Relaxed structures: OsRh on amorphous Al2O3

The learned potential PET-MAD made the oxide and the electrode by melting and quenching. DFT then relaxed the atoms toward forces of 0.1 eV/Å.

A periodic stack of oxide and electrode (Al58O87Os44Rh43), relaxed in r2SCAN:
232
Lattice="10.5 0 0 0 10.5 0 0 0 27.2342" pbc="T T T"
Al 10.066 3.086 0.318
O 1.901 5.67 0.46
O 6.902 5.823 0.599
Al 0.274 6.087 0.655
O 9.196 1.616 0.966
O 1.352 2.946 1.044
O 4.592 1.439 1.128
O 6.707 3.22 1.095
O 4.146 4.308 1.097
Al 7.407 1.552 1.263
O 9.929 4.646 1.331
O 2.445 9.242 1.325
Al 5.018 10.138 1.4
Al 10.024 0.09 1.464
O 5.577 8.18 1.54
O 6.771 10.385 1.513
Al 7.478 8.781 1.711
Al 5.088 2.991 1.805
Al 2.825 5.215 1.833
O 0.27 7.389 1.891
O 0.929 0.759 2.215
Al 7.062 5.722 2.383
Al 1.832 8.008 2.386
O 9.098 9.384 2.409
O 3.118 6.847 2.564
O 7.844 7.285 2.692
Al 1.421 2.547 2.786
Al 2.422 0.006 2.858
Al 4.774 7.338 2.967
O 4.209 10.172 2.993
O 7.62 1.713 3.096
Al 9.661 4.436 3.079
O 2.192 4.315 3.235
O 7.93 4.42 3.192
O 5.522 5.765 3.198
Al 9.504 7.648 3.206
O 5.403 3.12 3.512
O 2.528 1.573 3.777
O 10.468 3.013 3.755
O 9.955 5.95 3.813
O 1.611 9.138 3.766
Al 7.177 3.133 4.192
Al 8.054 0.698 4.492
O 4.843 8.225 4.486
Al 4.917 4.439 4.625
Al 4.986 10.001 4.61
O 9.819 0.353 4.813
O 9.927 8.049 4.947
O 6.636 10.342 4.866
Al 2.4 4.785 5.011
O 3.839 5.816 5.128
Al 0.411 9.483 5.098
Al 10.148 2.073 5.3
O 8.377 2.319 5.365
O 3.523 3.455 5.432
Al 2.875 1.831 5.508
O 6.429 4.225 5.49
Al 10.07 6.325 5.546
O 3.765 0.248 5.745
O 1.077 5.488 5.849
Al 4.599 7.193 5.921
O 1.205 2.121 6.18
O 8.728 5.679 6.406
O 6.153 6.806 6.537
O 1.3 9.739 6.547
Al 7.029 5.314 6.767
O 3.61 8.07 7.006
Al 3.017 9.691 7.059
Rh 1.125 5.319 8.02
Rh 6.655 8.169 8.223
Os 1.712 2.169 8.358
Rh 6.466 0.891 8.495
Rh 6.906 3.382 8.541
Rh 8.869 5.476 8.54
Os 1.001 10.29 8.643
Rh 8.875 9.684 8.697
Rh 3.818 4.744 8.755
Rh 0.124 7.716 8.794
Rh 9.009 1.722 8.912
Os 4.138 2.129 9.094
Os 10.394 3.699 9.22
Rh 4.186 7.381 9.186
Rh 4.343 9.963 9.314
Rh 6.413 5.837 9.588
Os 8.248 7.496 10.112
Os 1.909 6.162 10.169
Os 2.169 8.703 10.235
Os 6.826 9.613 10.243
Os 2.418 0.799 10.537
Rh 2.311 3.526 10.554
Os 5.435 3.682 10.593
Rh 8.077 3.92 10.797
Os 10.404 9.921 10.902
Os 5.425 1.1 11.024
Os 4.149 5.755 11.133
Rh 0.197 2.086 11.22
Rh 8.105 1.137 11.292
Os 0.054 7.397 11.352
Rh 10.477 4.731 11.547
Os 5.784 7.656 11.459
Os 4.071 9.536 11.921
Os 8.423 6.191 12.354
Os 8.364 8.921 12.364
Os 6.556 2.927 12.688
Os 1.772 8.764 12.801
Rh 3.992 3.645 12.86
Os 6.01 5.469 12.892
Os 1.7 6.075 12.886
Os 9.906 0.414 13.149
Rh 2.041 0.907 13.064
Os 9.13 2.859 13.161
Os 1.52 3.428 13.158
Rh 4.764 1.109 13.45
Os 4.013 7.267 13.419
Rh 5.984 9.182 13.713
Rh 7.443 0.884 13.892
Os 10.08 7.468 13.963
Os 10.295 4.915 14.352
Rh 7.38 7.112 14.457
Os 3.474 9.617 14.612
Os 7.682 4.47 14.665
Rh 2.652 4.931 15.047
Rh 8.677 9.393 14.97
Os 0.786 9.889 14.981
Rh 0.452 2.061 15.121
Rh 3.081 2.29 15.082
Os 1.952 7.511 15.202
Rh 5.926 2.571 15.291
Rh 5.207 5.465 15.255
Os 5.104 7.893 15.78
Os 8.483 2.301 15.852
Os 8.757 6.024 16.404
Rh 7.059 0.311 16.63
Os 0.749 5.703 16.631
Os 10.252 8.171 16.61
Rh 4.407 0.634 16.689
Os 7.565 8.196 16.946
Os 9.805 0.267 16.997
Os 1.813 0.667 16.997
Rh 1.674 3.471 17.055
Rh 4.381 3.774 17.098
Os 3.097 8.934 17.1
Os 7.046 3.942 17.158
Rh 3.315 6.34 17.174
Rh 6.139 6.256 17.602
Rh 9.569 4.09 17.895
Rh 5.492 9.105 18
Os 8.317 1.891 18.351
Rh 5.792 1.984 18.357
Os 3.226 2.067 18.54
Rh 0.808 9.297 18.547
Rh 0.44 1.862 18.723
Rh 9.155 7.193 18.708
Rh 8.25 9.795 18.782
Rh 3.427 10.144 19.238
O 2.968 3.251 20.199
Al 8.646 4.031 20.354
O 3.644 8.46 20.642
O 7.057 4.6 20.667
O 6.886 9.661 20.733
Al 2.029 1.811 20.842
O 8.465 2.167 20.76
O 9.427 7.543 20.85
Al 2.587 4.799 20.911
O 6.215 7.272 20.95
O 0.517 2.793 20.967
O 1.694 6.39 21.096
Al 7.798 8.099 21.09
Al 5.276 8.838 21.126
Al 7.298 0.85 21.295
O 0.857 0.402 21.358
Al 5.884 5.59 21.38
O 4.134 5.381 21.512
O 9.763 4.906 21.604
Al 9.928 1.44 21.69
Al 0.013 6.52 21.73
Al 2.9 7.52 21.935
O 5.909 1.394 22.083
O 8.742 0.164 22.255
O 2.981 1.264 22.368
Al 0.311 3.827 22.622
O 2.034 4.26 22.571
O 1.88 8.721 22.726
Al 1.824 10.466 22.732
O 4.947 9.106 22.812
O 7.775 8.095 22.909
Al 4.558 1.69 23.072
O 10.154 2.306 23.224
O 6.218 5.566 23.2
Al 3.493 4.871 23.387
O 4.658 3.436 23.494
O 3.415 6.734 23.497
O 0.18 6.93 23.52
Al 8.494 9.569 23.598
Al 6.887 7.005 24.005
Al 6.24 4.01 24.093
O 7.54 2.836 24.225
Al 0.91 8.49 24.217
O 10.193 4.468 24.28
O 1 10.361 24.283
Al 5.479 9.586 24.353
O 7.113 10.223 24.43
O 4.721 0.742 24.642
Al 9.432 2.916 24.789
Al 9.722 6.048 24.783
O 9.61 8.836 24.769
O 8.025 6.237 25.033
Al 7.416 1.288 25.129
O 3.124 5.026 25.164
O 5.867 7.97 25.157
O 9.127 1.112 25.265
Al 3.341 6.808 25.295
O 2.235 8.231 25.604
Al 0.242 0.554 25.746
O 5.878 4.305 25.817
O 0.471 2.471 26.018
O 3.675 2.72 26.296
Al 4.767 1.256 26.447
O 8.767 3.678 26.439
O 10.149 6.817 26.416
Al 4.203 4.549 26.496
Al 9.269 8.404 26.451
O 1.946 0.556 26.567
O 6.554 1.403 26.612
O 4.472 6.498 26.661
Al 2.071 2.295 26.802
Al 2.692 9.501 26.838
O 4.428 9.934 26.89
Al 7.208 4.289 26.981
Al 6.077 7.298 26.978
O 10.199 9.808 27.087
O 7.703 8.283 27.227

A periodic stack of oxide and electrode (Al58O87Os44Rh43), relaxed in r2SCAN:
232
Lattice="10.5 0 0 0 10.5 0 0 0 27.8383" pbc="T T T"
Al 0.372 0.271 0.074
O 6.093 3.342 0.258
O 8.846 4.459 0.317
Al 2.663 5.849 0.345
O 3.411 4.138 0.376
O 3.994 1.201 0.501
O 6.13 5.824 0.526
Al 5.751 1.643 0.589
Al 2.806 2.5 0.739
Al 3.518 9.952 0.82
O 1.727 9.759 0.905
Al 7.218 4.54 1.121
O 0.999 5.904 1.09
Al 1.038 7.924 1.13
Al 5.583 7.496 1.2
O 9.727 8.122 1.355
Al 10.003 5.128 1.495
O 3.884 6.686 1.51
O 10.18 0.939 1.685
O 4.891 9.317 1.777
O 6.095 1.276 2.281
O 8.693 5.994 2.335
O 2.316 2.363 2.439
O 7.995 9.598 2.5
Al 0.523 2.189 2.623
O 0.122 3.911 2.592
O 6.545 7.485 2.664
O 7.214 3.925 2.768
O 1.806 7.799 2.771
Al 8.403 7.82 2.782
Al 6.25 10.011 2.802
Al 3.166 6.621 3.144
Al 9.249 0.256 3.23
O 2.579 4.992 3.508
Al 6.561 2.488 3.639
Al 2.983 3.284 3.879
Al 7.947 5.293 3.856
O 7.88 1.217 4.053
O 0.023 1.339 4.054
Al 0.706 4.791 4.205
Al 0.955 8.234 4.241
O 10.012 9.276 4.247
O 4.641 2.717 4.265
O 5.964 9.384 4.414
O 4.171 7.244 4.479
O 8.206 7.186 4.481
Al 6.065 7.466 4.463
O 6.288 5.622 4.639
O 9.421 4.689 4.689
O 0.826 6.532 4.847
O 1.472 3.291 4.951
O 7.082 3.163 5.335
O 2.077 9.012 5.335
Al 0.516 1.886 5.653
Al 7.845 1.548 5.845
Al 3.359 7.909 5.919
O 3.051 1.398 6.145
Al 4.606 2.186 6.062
Al 6.314 4.593 6.069
Al 9.851 9.597 6.114
Al 6.011 9.676 6.187
O 5.998 1.022 6.304
O 9.415 2.454 6.299
Al 8.158 7.138 6.295
O 6.551 7.907 6.323
O 8.25 10.309 6.346
Al 9.212 4.234 6.404
O 0.641 0.283 6.456
O 4.249 9.31 6.577
O 7.844 5.398 6.73
Al 0.744 6.61 6.708
O 9.811 7.854 6.669
Al 2.459 10.334 6.662
O 4.936 3.794 6.792
O 2.408 6.997 7.048
O 0.114 5.033 7.09
Rh 8.17 10.305 8.587
Rh 5.879 1.382 8.659
Rh 3.505 8.782 8.659
Rh 5.519 4.116 8.836
Rh 10.032 4.015 8.962
Rh 5.598 7.098 8.988
Rh 1.263 10.152 9.327
Rh 1.607 2.397 9.458
Os 9.701 1.537 9.604
Rh 7.664 5.424 9.652
Os 5.749 9.566 9.686
Os 7.531 2.788 9.931
Os 3.542 0.538 9.991
Os 1.741 5.053 10.037
Os 7.879 8.088 10.148
Rh 1.959 7.659 10.206
Rh 10.067 6.481 10.261
Os 4.038 5.691 10.352
Os 3.831 3.148 10.639
Os 10.112 9.016 10.889
Rh 7.948 0.172 11.014
Rh 5.614 1.45 11.238
Rh 9.499 3.981 11.449
Os 6.104 4.338 11.428
Os 5.96 7.067 11.547
Os 0.652 1.066 11.589
Os 1.589 3.425 11.863
Os 4.767 9.533 11.973
Os 8.243 6.13 12.075
Rh 2.181 9.529 12.051
Rh 1.293 6.025 12.325
Os 3.173 1.366 12.4
Rh 7.733 2.353 12.465
Rh 3.536 7.268 12.451
Os 7.87 8.637 12.572
Rh 3.743 4.604 12.828
Os 10.127 7.726 13.201
Rh 9.517 10.442 13.157
Os 10.082 2.501 13.505
Os 6.601 0.191 13.584
Rh 5.255 2.531 13.708
Rh 6.302 5.481 13.801
Os 5.623 8.174 13.904
Os 9.731 5.139 14.014
Rh 1.409 0.464 14.138
Rh 1.937 8.144 14.342
Rh 1.974 3.006 14.393
Rh 4.158 0.088 14.461
Os 8.117 7.202 14.743
Rh 7.774 3.478 14.76
Rh 1.816 5.395 14.822
Rh 4.147 6.267 14.98
Os 8.596 1.082 15.308
Rh 10.025 9.326 15.454
Os 5.443 4.121 15.841
Os 0.018 6.882 15.76
Os 7.145 9.397 15.842
Os 6.042 1.352 15.889
Os 10.286 3.206 15.938
Os 3.639 2.347 16.055
Rh 4.588 8.58 16.297
Rh 2.261 9.836 16.353
Os 8.65 5.209 16.469
Rh 6.316 6.566 16.518
Os 0.378 0.929 16.728
Os 2.365 7.141 16.839
Os 3.308 4.833 17.141
Rh 7.94 2.716 17.273
Os 8.62 7.859 17.268
Os 0.603 5.093 17.534
Os 4.316 0.352 17.701
Os 8.766 10.405 17.674
Os 1.84 2.845 17.76
Rh 0.488 8.827 17.973
Os 6.243 4.578 18.136
Os 6.226 8.954 18.174
Os 6.57 0.852 18.453
Rh 4.305 2.785 18.584
Rh 4.714 6.602 18.616
Os 3.164 8.754 18.567
Rh 1.93 0.591 18.791
Rh 9.994 2.271 18.798
Os 8.685 4.606 18.901
Rh 7.258 6.785 19.08
Rh 2.214 6.024 19.229
Rh 10.11 6.579 19.227
Rh 6.983 2.861 19.78
Al 10.001 0.64 20.718
O 3.285 8.604 20.658
O 0.094 2.278 20.927
O 1.825 5.186 21.11
O 6.497 6.867 21.141
Al 4.745 7.634 21.243
O 0.323 9.594 21.161
O 5.932 3.348 21.505
Al 5.943 5.118 21.603
Al 0.39 6.175 21.582
Al 1.886 9.015 21.64
O 4.345 5.86 21.786
O 9.423 7.26 21.933
O 8.93 0.268 22.069
Al 3.021 4.693 22.324
Al 0.258 3.159 22.43
Al 7.74 6.981 22.388
O 1.501 7.445 22.359
Al 9.446 9.078 22.428
O 6.575 0.788 22.645
O 5.057 8.822 22.602
O 2.019 3.174 22.747
O 10.433 4.94 22.899
Al 5.598 2.238 22.969
O 7.02 5.489 23.088
O 7.782 8.542 23.138
O 2.312 9.942 23.132
Al 8.204 1.437 23.381
O 4.338 3.64 23.425
O 9.647 2.424 23.527
Al 6.626 9.774 23.563
O 4.225 1.09 23.663
Al 4.022 9.704 23.765
Al 3.002 2.317 23.936
O 6.97 2.781 24.027
O 2.834 5.566 23.954
Al 2.013 7.078 23.956
O 10.339 9.229 23.965
Al 7.039 4.434 24.515
Al 1.122 10.339 24.46
Al 10.232 5.238 24.623
O 7.932 0.223 24.745
O 1.571 1.478 24.757
O 3.075 8.231 24.771
Al 3.963 4.652 24.946
O 0.542 6.806 24.911
O 5.49 9.539 24.963
O 8.578 4.873 25.277
Al 10.312 8.356 25.534
O 3.032 3.273 25.573
O 5.625 4.654 25.636
O 0.378 4.13 25.925
Al 1.41 2.703 26.004
O 0.823 9.774 26.163
Al 8.155 0.751 26.386
Al 3.286 7.774 26.428
O 9.076 7.693 26.47
O 9.043 2.169 26.588
Al 9.216 3.825 26.562
O 3.798 6.015 26.629
Al 5.806 9.532 26.682
O 6.492 0.613 27.179
O 4.157 9.087 27.2
Al 5.079 4.745 27.392
O 1.981 7.469 27.508
O 9.13 10.216 27.466
O 1.385 1.93 27.61
O 6.732 8.437 27.79
Al 8.569 8.583 27.832

A periodic stack of oxide and electrode (Al58O87Os44Rh43), relaxed in r2SCAN:
232
Lattice="10.5 0 0 0 10.5 0 0 0 27.7189" pbc="T T T"
O 3.67 5.184 0.031
O 4.24 2.258 0.166
O 6.488 3.823 0.217
O 9.946 7.208 0.204
Al 5.52 8.496 0.338
O 5.662 10.209 0.358
Al 4.812 3.925 0.518
O 0.113 1.514 0.725
O 7.247 7.961 0.724
Al 0.324 3.278 0.894
Al 2.168 5.183 0.994
Al 5.417 1.191 1.131
O 4.066 8.198 1.257
O 0.307 9.402 1.258
Al 7.602 3.422 1.481
O 7.126 1.653 1.722
O 1.906 3.555 1.75
O 9.381 3.807 1.793
O 1.463 6.451 1.99
Al 0.1 7.697 1.954
Al 0.522 0.434 2.128
O 4.489 4.006 2.308
Al 7.45 7.579 2.452
O 9.048 6.824 2.615
O 4.46 1.358 2.662
O 7.26 4.639 2.698
O 5.858 6.855 2.733
Al 7.827 0.441 2.845
Al 3.12 2.725 2.779
O 2.028 0.94 2.87
Al 4.298 7.705 2.874
O 9.585 0.464 3.126
Al 5.623 5.12 3.138
Al 9.144 5.069 3.219
O 7.311 9.227 3.174
Al 3.486 0.216 3.595
O 3.517 6.364 3.7
Al 1.709 6.424 3.811
O 0.726 8.016 3.812
O 4.057 9.08 4.004
O 0.305 5.3 4.119
O 7.566 1.063 4.435
O 2.68 3.224 4.49
O 8.507 4.629 4.837
O 5.564 5.135 4.883
Al 9.477 0.738 4.963
O 10.128 2.383 5.002
O 7.436 7.211 5.044
Al 7.359 8.908 4.999
O 3.524 0.809 5.246
Al 0.008 8.707 5.317
O 8.926 9.535 5.426
Al 1.119 3.118 5.521
Al 7.175 5.589 5.522
O 0.665 10.377 5.489
Al 3.962 5.85 5.611
O 2.151 6.018 5.641
Al 3.713 2.565 5.884
Al 0.446 5.758 5.934
Al 4.387 9.018 5.86
O 6.071 9.828 5.897
Al 6.721 1.06 5.959
Al 8.951 3.434 6.101
O 5.48 2.271 6.18
O 4.706 7.335 6.282
Al 2.114 0.348 6.366
O 10.351 7.325 6.432
O 8.258 1.797 6.607
O 0.083 4.19 6.591
O 2.078 2.142 6.722
O 4.103 4.271 6.69
O 2.966 9.399 6.813
O 7.355 4.481 6.937
Al 5.812 3.671 7.293
Rh 5.77 7.73 8.21
Rh 8.72 1.543 8.638
Os 10.297 7.239 8.605
Rh 1.767 9.048 8.615
Rh 1.16 1.5 8.873
Rh 4.023 4.297 8.915
Rh 9.185 9.459 8.927
Rh 2.243 6.315 9.182
Rh 5.999 2.354 9.346
Rh 7.977 4.613 9.38
Os 7.871 7.122 9.51
Rh 6.86 10.448 9.69
Os 1.777 3.76 10.016
Os 9.923 3.101 10.093
Os 5.329 6.139 10.082
Os 3.795 2.134 10.346
Os 0.01 5.556 10.309
Os 3.512 8.261 10.335
Os 2.224 0.19 10.692
Os 10.096 0.516 10.711
Os 5.99 8.449 10.766
Os 0.507 8.577 10.779
Os 7.801 1.903 11.025
Os 6.347 4.037 11.344
Os 8.582 8.853 11.352
Rh 3.752 4.56 11.521
Rh 4.624 10.454 11.674
Os 8.789 4.596 11.936
Rh 2.026 6.647 11.854
Os 7.1 6.487 11.98
Rh 2.055 2.36 12.239
Rh 9.861 6.855 12.402
Rh 4.569 6.996 12.513
Os 2.658 8.995 12.533
Rh 9.962 2.365 12.593
Os 4.83 2.447 12.671
Os 8.158 0.273 12.925
Rh 0.806 4.618 12.936
Rh 0.594 0.005 13.095
Rh 6.799 8.684 13.347
Os 7.392 2.744 13.505
Os 5.824 4.817 13.832
Os 5.867 0.559 13.912
Rh 3.091 0.724 14.002
Rh 3.258 3.786 14.186
Os 9.401 8.776 14.2
Rh 8.206 6.295 14.321
Rh 2.862 6.427 14.531
Rh 4.27 8.909 14.579
Os 1.069 2.554 14.699
Os 9.351 3.946 14.729
Os 0.251 6.415 14.765
Rh 1.509 8.698 14.767
Os 9.272 1.161 14.876
Rh 5.899 7.027 15.101
Rh 5.417 2.719 15.491
Rh 7.505 9.75 15.808
Rh 0.881 0.425 16.081
Os 4.388 5.017 16.089
Os 5.09 0.262 16.243
Os 1.725 4.579 16.276
Os 7.015 4.932 16.29
Rh 7.82 2.47 16.45
Os 3.028 1.802 16.454
Os 4.081 7.442 16.738
Os 9.929 8.558 16.707
Os 1.556 7.131 16.849
Os 2.914 9.674 16.788
Os 9.741 5.44 16.89
Os 7.756 7.277 16.882
Os 10.327 2.922 17.003
Os 9.229 0.507 17.435
Rh 5.935 8.831 17.846
Os 6.752 0.753 18.051
Os 3.938 3.382 18.061
Rh 5.693 6.093 18.247
Os 6.33 3.447 18.315
Rh 3.033 5.691 18.367
Rh 0.898 9.725 18.428
Rh 1.551 1.936 18.549
Rh 4.11 0.634 18.628
Rh 0.663 4.514 18.785
Rh 8.421 8.998 18.766
Rh 8.648 2.558 18.923
Rh 8.18 5.443 18.889
Rh 10.417 7.187 18.87
Rh 3.225 8.319 18.867
Al 6.956 3.691 20.758
O 3.369 7.57 20.846
O 1.332 4.85 20.853
O 4.794 10.322 20.861
O 8.471 2.83 20.971
Al 1.981 6.483 21.01
O 0.476 7.451 21.005
O 0.428 2.044 21.479
Al 8.43 6.404 21.505
O 2.158 9.94 21.542
O 5.657 2.635 21.582
Al 3.787 9.099 21.599
Al 0.608 9.058 21.656
O 9.842 10.254 21.69
Al 5.857 0.831 21.784
O 2.787 2.492 21.809
O 7.926 8.033 21.813
Al 9.215 1.544 21.905
Al 1.265 3.524 21.915
O 7.166 5.124 21.883
O 7.562 0.553 22.006
Al 1.773 1.047 22.097
Al 4.213 3.276 22.363
Al 8.363 9.544 22.449
O 4.441 5.03 22.524
O 2.137 6.436 22.86
O 9.439 6.122 23.085
O 4.17 8.463 23.238
Al 6.096 4.973 23.258
O 5.232 0.546 23.416
O 0.533 8.615 23.395
Al 3.857 6.578 23.477
Al 0.555 6.87 23.512
O 9.368 2.219 23.614
O 1.278 3.673 23.724
O 1.252 0.751 23.765
O 4.059 2.998 24.136
O 6.505 3.446 24.059
O 5.751 6.448 24.125
O 8.81 9.802 24.173
Al 0.105 9.985 24.534
Al 5.428 1.867 24.636
Al 0.523 2.184 24.629
Al 4.625 9.692 24.636
Al 8.071 2.833 24.664
Al 2.708 3.921 24.82
Al 9.073 5.785 24.841
O 3.332 5.628 25.068
O 0.235 6.314 25.2
O 6.329 9.179 25.214
O 7.124 1.447 25.36
O 8.807 4.206 25.407
Al 6.408 7.417 25.397
Al 7.748 10.299 25.516
O 4.325 0.763 25.616
O 10.256 1.027 25.748
O 3.607 8.585 25.727
O 8.105 7.055 25.767
O 2.052 2.672 25.926
O 0.598 9.149 26.041
Al 3.703 6.626 26.541
Al 3.118 1.427 26.698
Al 2.217 8.953 26.708
O 5.392 7.146 26.811
Al 0.568 6.37 26.897
O 8.704 9.77 26.945
Al 0.055 0.034 27.22
O 2.108 7.179 27.167
O 2.143 0.114 27.33
Al 8.566 8.035 27.271
O 0.792 4.754 27.61

A periodic stack of oxide and electrode (Al58O87Os44Rh43), relaxed in r2SCAN:
232
Lattice="10.5 0 0 0 10.5 0 0 0 28.4388" pbc="T T T"
Al 3.502 1.38 0.176
Al 9.023 5.383 0.294
O 5.467 7.679 0.348
O 7.119 1.743 0.444
O 4.415 2.884 0.367
O 4.841 0.084 0.469
O 8.594 3.689 0.611
Al 1.85 5.553 0.556
Al 4.217 8.936 0.597
Al 6.594 0.104 0.72
Al 9.565 9.67 0.691
O 0.149 5.233 0.933
O 7.913 6.487 0.89
Al 6.086 3.242 1.017
O 0.955 9.582 0.998
O 9.658 0.914 1.069
O 2.059 7.214 1.136
Al 1.036 0.812 1.443
Al 6.348 6.548 1.521
Al 8.613 2.265 1.643
O 5.443 4.985 1.685
O 2.699 1.437 1.991
O 2.228 4.664 2.131
O 9.195 8.823 2.174
O 3.71 9.081 2.287
O 6.524 9.889 2.417
O 7.012 2.715 2.633
Al 0.411 4.449 2.575
O 10.155 2.796 2.697
Al 3.924 4.94 2.673
Al 2.624 7.745 2.73
O 6.631 7.296 3.152
Al 7.727 8.749 3.172
O 0.577 0.299 3.251
O 3.895 6.603 3.276
Al 10.426 9.168 3.422
Al 4.939 9.893 3.371
Al 3.308 2.177 3.474
O 4.742 1.12 3.759
O 1.278 8.068 3.843
O 4.198 3.701 3.87
O 10.158 5.208 3.896
Al 0.326 1.822 4.064
Al 6.362 1.929 4.098
O 1.837 2.695 4.39
Al 5.273 7.161 4.37
O 8.982 8.897 4.518
O 7.44 0.705 4.654
O 4.959 8.809 4.688
O 2.014 5.79 5.409
O 5.417 5.761 5.446
O 10.074 1.411 5.547
O 6.15 2.949 5.531
Al 9.781 5.202 5.575
Al 1.293 7.339 5.551
Al 1.937 4.082 5.698
Al 4.779 4.08 5.739
Al 8.511 0.691 5.979
O 10.079 6.934 6.073
O 8.159 4.811 6.186
Al 8.829 8.239 6.161
O 0.265 3.872 6.33
O 7.273 7.508 6.272
O 3.343 3.576 6.537
O 1.53 8.72 6.573
Al 6.756 5.894 6.679
Al 7.279 3.374 6.846
O 8.804 9.793 7.01
O 8.391 2.092 7.133
Al 10.249 2.338 7.183
O 6.039 4.439 7.561
O 1.04 1.012 7.654
Al 1.889 9.819 7.846
Rh 7.163 7.473 8.541
Rh 0.046 7.558 8.49
Os 2.06 2.548 8.875
Rh 9.143 5.371 9.027
Os 8.8 9.491 9.095
Rh 6.141 9.908 9.222
Os 3.677 0.884 9.563
Rh 1.195 5.062 9.559
Os 5.979 5.299 9.595
Rh 3.37 6.374 9.609
Os 0.353 0.634 9.665
Os 3.433 8.883 9.738
Os 10.147 3.026 9.89
Rh 5.886 1.871 10.12
Rh 4.019 3.733 10.064
Os 8.378 1.103 10.367
Os 5.606 7.67 10.397
Rh 7.789 3.647 10.482
Os 8.835 7.366 10.488
Os 1.235 7.819 10.598
Os 1.734 3.293 11.388
Os 7.417 9.386 11.44
Os 10.014 9.523 11.491
Rh 2.134 10.374 11.45
Os 9.727 5.124 11.616
Rh 4.899 10.032 11.656
Rh 4.507 5.834 11.839
Os 3.772 1.946 11.863
Os 1.862 5.76 11.938
Os 7.169 5.83 11.862
Rh 10.358 1.607 12.168
Rh 5.821 3.587 12.267
Os 3.225 8.177 12.325
Rh 6.863 1.303 12.468
Os 8.574 3.184 12.998
Os 8.611 7.74 13.034
Os 5.834 7.756 12.993
Rh 0.726 7.712 13.228
Rh 3.438 4.085 13.54
Os 0.494 4.213 13.648
Rh 8.663 10.291 13.674
Rh 2.055 2.01 13.828
Rh 0.765 10.225 13.811
Os 3.421 10.202 13.897
Os 4.829 1.918 14.149
Rh 5.825 5.353 14.179
Rh 8.608 5.416 14.191
Os 3.063 6.485 14.221
Rh 6.121 10.03 14.157
Rh 10.039 1.81 14.947
Rh 7.307 1.85 14.999
Os 7.107 7.66 15.236
Os 0.693 6.203 15.406
Os 4.623 8.322 15.363
Os 9.766 8.43 15.387
Os 1.926 8.647 15.427
Os 4.725 3.69 15.88
Rh 2.051 3.826 15.905
Rh 2.015 0.669 16.016
Os 9.9 4.09 16.088
Rh 4.647 0.284 16.216
Os 7.278 4.163 16.228
Os 7.738 10.051 16.207
Rh 5.473 6.138 16.693
Rh 8.82 6.363 16.733
Os 2.823 6.57 16.8
Os 10.257 10.447 16.943
Os 8.608 2.002 17.335
Rh 6.005 2.098 17.468
Os 0.635 2.29 17.457
Os 6.015 8.582 17.583
Os 3.317 8.929 17.581
Rh 3.248 2.124 17.732
Rh 0.765 7.957 17.664
Rh 0.931 5.11 17.891
Os 3.675 4.551 17.976
Rh 8.756 8.655 18.098
Rh 8.911 4.356 18.507
Rh 1.757 0.064 18.585
Os 7.215 0.105 18.567
Os 6.114 4.402 18.569
Rh 7.135 6.568 18.809
Rh 4.734 0.182 18.861
Rh 4.326 6.999 18.895
Rh 9.531 0.556 19.325
Rh 7.414 2.447 19.608
Rh 4.684 2.808 19.753
O 8.694 5.816 20.261
Al 9.74 4.34 20.846
Al 9.627 7.005 21.149
O 0.198 8.335 21.149
O 0.249 2.883 21.328
O 3.501 3.673 21.31
O 9.013 0.481 21.548
O 0.264 5.605 21.655
Al 2.013 2.752 21.813
O 2.195 1.044 21.916
O 8.405 3.586 22.025
O 6.122 5.658 21.991
Al 9.417 2.043 22.178
Al 4.559 4.769 22.211
O 8.27 7.853 22.158
Al 1.037 8.541 22.627
Al 8.775 9.566 22.565
O 3.461 6.121 22.741
Al 1.671 5.579 22.81
O 2.711 9.035 22.772
Al 7.121 4.439 22.891
Al 6.849 7.042 22.88
Al 3.086 0.347 23.2
O 1.798 3.86 23.231
O 5.601 3.635 23.39
O 5.584 8.078 23.528
O 10.315 9.476 23.522
Al 3.764 7.791 23.594
O 1.141 7.039 23.658
O 7.542 10.047 23.781
O 9.379 1.925 23.948
O 3.428 1.977 24.017
O 7.608 5.791 24.023
O 4.208 10.111 24.365
Al 5.932 9.733 24.551
Al 5.029 2.418 24.664
Al 2.55 3.472 24.862
Al 8.118 1 25.008
O 6.318 1.259 25.035
O 10.056 4.917 24.964
Al 10.024 3.133 25.173
O 2.246 5.245 25.246
Al 0.737 6.298 25.327
O 3.31 7.808 25.311
Al 10.36 9.258 25.263
O 9.825 7.495 25.425
Al 8.59 6.115 25.533
O 1.163 2.546 25.653
O 4.158 3.457 25.835
O 1.34 10.024 25.83
O 8.924 10.108 25.911
Al 3.627 9.521 26.099
O 8.641 2.473 26.159
O 5.487 9.078 26.241
Al 3.106 6.325 26.415
O 7.493 7.387 26.405
Al 1.732 1.093 26.571
O 4.884 6.044 26.606
O 3.464 0.763 26.771
O 8.673 5.092 27.012
O 1.405 6.838 27.016
Al 5.823 7.465 26.968
Al 8.457 8.739 26.995
Al 7.927 3.459 27.406
Al 4.585 4.246 27.389
O 6.31 3.971 27.736
O 3.065 8.795 27.729
O 10.035 8.55 27.791
O 3.054 5.068 27.863
Al 1.346 8.29 28.197
O 1.63 1.471 28.279
O 7.81 9.6 28.391
